Relaxed crystal structures

Rh5Al3 (Cmmm), relaxed in r2SCAN:
{"group": "Cmmm", "cell": {"a": 6.376, "b": 8.286, "c": 4.093}, "sites": [["Rh", "2a", 0, 0, 0], ["Rh", "4e", 0.25, 0.25, 0], ["Rh", "4h", 0.2747, 0, 0.5], ["Al", "2b", 0.5, 0, 0], ["Al", "4j", 0, 0.2305, 0.5]]}

BaRh4Al4 (P4/mmm), relaxed in r2SCAN:
{"group": "P4/mmm", "cell": {"a": 4.23, "c": 8.822}, "sites": [["Ba", "1a", 0, 0, 0], ["Al", "2h", 0.5, 0.5, 0.1882], ["Rh", "4i", 0, 0.5, 0.3315], ["Al", "1b", 0, 0, 0.5], ["Al", "1d", 0.5, 0.5, 0.5]]}

CsRh4Al2Si2 (P4/mmm), relaxed in r2SCAN:
{"group": "P4/mmm", "cell": {"a": 4.118, "c": 10.237}, "sites": [["Cs", "1a", 0, 0, 0], ["Si", "2h", 0.5, 0.5, 0.236], ["Rh", "4i", 0, 0.5, 0.3489], ["Al", "1b", 0, 0, 0.5], ["Al", "1d", 0.5, 0.5, 0.5]]}

CsRh6Al4As2 (P4/mmm), relaxed in r2SCAN:
{"group": "P4/mmm", "cell": {"a": 4.106, "c": 13.48}, "sites": [["Cs", "1a", 0, 0, 0], ["As", "2h", 0.5, 0.5, 0.1684], ["Rh", "4i", 0, 0.5, 0.2706], ["Al", "2g", 0, 0, 0.3803], ["Al", "2h", 0.5, 0.5, 0.3883], ["Rh", "2e", 0, 0.5, 0.5]]}

CsRh16Al12As4 (P4/mmm), relaxed in r2SCAN:
{"group": "P4/mmm", "cell": {"a": 5.82, "c": 16.604}, "sites": [["Cs", "1a", 0, 0, 0], ["As", "4i", 0, 0.5, 0.1395], ["Rh", "8r", 0.2498, 0.2498, 0.2223], ["Al", "2g", 0, 0, 0.3101], ["Al", "2h", 0.5, 0.5, 0.3101], ["Al", "4i", 0, 0.5, 0.3175], ["Rh", "8r", 0.25, 0.25, 0.4083], ["Al", "1b", 0, 0, 0.5], ["Al", "1d", 0.5, 0.5, 0.5], ["Al", "2e", 0, 0.5, 0.5]]}

CsRh6Al4Te2 (P4/mmm), relaxed in r2SCAN:
{"group": "P4/mmm", "cell": {"a": 4.16, "c": 14.217}, "sites": [["Cs", "1a", 0, 0, 0], ["Te", "2h", 0.5, 0.5, 0.1714], ["Rh", "4i", 0, 0.5, 0.2904], ["Al", "2g", 0, 0, 0.3902], ["Al", "2h", 0.5, 0.5, 0.3952], ["Rh", "2e", 0, 0.5, 0.5]]}

CsRh8Al6Te2 (P4/mmm), relaxed in r2SCAN:
{"group": "P4/mmm", "cell": {"a": 4.174, "c": 17.185}, "sites": [["Cs", "1a", 0, 0, 0], ["Te", "2h", 0.5, 0.5, 0.1414], ["Rh", "4i", 0, 0.5, 0.24], ["Al", "2g", 0, 0, 0.3215], ["Al", "2h", 0.5, 0.5, 0.3259], ["Rh", "4i", 0, 0.5, 0.4134], ["Al", "1b", 0, 0, 0.5], ["Al", "1d", 0.5, 0.5, 0.5]]}

RbRh8Al6Te2 (P4/mmm), relaxed in r2SCAN:
{"group": "P4/mmm", "cell": {"a": 4.169, "c": 16.867}, "sites": [["Rb", "1a", 0, 0, 0], ["Te", "2h", 0.5, 0.5, 0.1339], ["Rh", "4i", 0, 0.5, 0.2349], ["Al", "2g", 0, 0, 0.3181], ["Al", "2h", 0.5, 0.5, 0.3225], ["Rh", "4i", 0, 0.5, 0.4117], ["Al", "1b", 0, 0, 0.5], ["Al", "1d", 0.5, 0.5, 0.5]]}

CsRh8Be2Al4Te2 (P4/mmm), relaxed in r2SCAN:
{"group": "P4/mmm", "cell": {"a": 4.1, "c": 17.079}, "sites": [["Cs", "1a", 0, 0, 0], ["Te", "2h", 0.5, 0.5, 0.1456], ["Rh", "4i", 0, 0.5, 0.2442], ["Al", "2g", 0, 0, 0.3306], ["Al", "2h", 0.5, 0.5, 0.3352], ["Rh", "4i", 0, 0.5, 0.4208], ["Be", "1b", 0, 0, 0.5], ["Be", "1d", 0.5, 0.5, 0.5]]}

CsRh6Al4Bi2 (P4/mmm), relaxed in r2SCAN:
{"group": "P4/mmm", "cell": {"a": 4.153, "c": 14.712}, "sites": [["Cs", "1a", 0, 0, 0], ["Bi", "2h", 0.5, 0.5, 0.1747], ["Rh", "4i", 0, 0.5, 0.2967], ["Al", "2g", 0, 0, 0.3919], ["Al", "2h", 0.5, 0.5, 0.3975], ["Rh", "2e", 0, 0.5, 0.5]]}

CsRh10Al8Te2 (P4/mmm), relaxed in r2SCAN:
{"group": "P4/mmm", "cell": {"a": 4.18, "c": 20.166}, "sites": [["Cs", "1a", 0, 0, 0], ["Te", "2h", 0.5, 0.5, 0.1204], ["Rh", "4i", 0, 0.5, 0.2044], ["Al", "2g", 0, 0, 0.2735], ["Al", "2h", 0.5, 0.5, 0.2774], ["Rh", "4i", 0, 0.5, 0.3522], ["Al", "2g", 0, 0, 0.4253], ["Al", "2h", 0.5, 0.5, 0.4256], ["Rh", "2e", 0, 0.5, 0.5]]}

CsRh5IrAl4Te2 (Pmmm), relaxed in r2SCAN:
{"group": "Pmmm", "cell": {"a": 4.164, "b": 4.163, "c": 14.232}, "sites": [["Cs", "1a", 0, 0, 0], ["Te", "2t", 0.5, 0.5, 0.1715], ["Rh", "2r", 0, 0.5, 0.2898], ["Rh", "2s", 0.5, 0, 0.29], ["Al", "2q", 0, 0, 0.39], ["Al", "2t", 0.5, 0.5, 0.3948], ["Rh", "1g", 0, 0.5, 0.5], ["Ir", "1d", 0.5, 0, 0.5]]}

CsRh10Al8Te2 (P4/mmm), relaxed in PBEsol:
{"group": "P4/mmm", "cell": {"a": 4.169, "c": 19.853}, "sites": [["Cs", "1a", 0, 0, 0], ["Te", "2h", 0.5, 0.5, 0.116], ["Rh", "4i", 0, 0.5, 0.1998], ["Al", "2g", 0, 0, 0.27], ["Al", "2h", 0.5, 0.5, 0.2742], ["Rh", "4i", 0, 0.5, 0.3499], ["Al", "2g", 0, 0, 0.4241], ["Al", "2h", 0.5, 0.5, 0.4245], ["Rh", "2e", 0, 0.5, 0.5]]}

CsRh10Al8Te2 (I4/mmm), relaxed in r2SCAN:
{"group": "I4/mmm", "cell": {"a": 4.183, "c": 40.28}, "sites": [["Cs", "2a", 0, 0, 0], ["Te", "4e", 0, 0, 0.4398], ["Rh", "8g", 0, 0.5, 0.1022], ["Al", "4e", 0, 0, 0.1367], ["Al", "4e", 0, 0, 0.3614], ["Rh", "8g", 0, 0.5, 0.1761], ["Al", "4e", 0, 0, 0.2126], ["Al", "4e", 0, 0, 0.2872], ["Rh", "4d", 0, 0.5, 0.25]]}

CsRh10Al8Te2 (Amm2), relaxed in r2SCAN:
{"group": "Amm2", "cell": {"a": 4.187, "b": 4.18, "c": 41.417}, "sites": [["Cs", "2a", 0, 0, 0.002], ["Te", "2b", 0.5, 0, 0.5559], ["Te", "2b", 0.5, 0, 0.925], ["Rh", "2b", 0.5, 0, 0.0967], ["Rh", "2a", 0, 0, 0.5966], ["Rh", "2b", 0.5, 0, 0.1684], ["Rh", "2a", 0, 0, 0.6684], ["Rh", "2b", 0.5, 0, 0.2403], ["Rh", "2a", 0, 0, 0.7403], ["Rh", "2b", 0.5, 0, 0.3122], ["Rh", "2a", 0, 0, 0.8122], ["Rh", "2b", 0.5, 0, 0.3841], ["Rh", "2a", 0, 0, 0.8843], ["Al", "2a", 0, 0, 0.1301], ["Al", "2b", 0.5, 0, 0.632], ["Al", "2a", 0, 0, 0.2039], ["Al", "2b", 0.5, 0, 0.704], ["Al", "2a", 0, 0, 0.2767], ["Al", "2b", 0.5, 0, 0.7765], ["Al", "2a", 0, 0, 0.3505], ["Al", "2b", 0.5, 0, 0.8486]]}
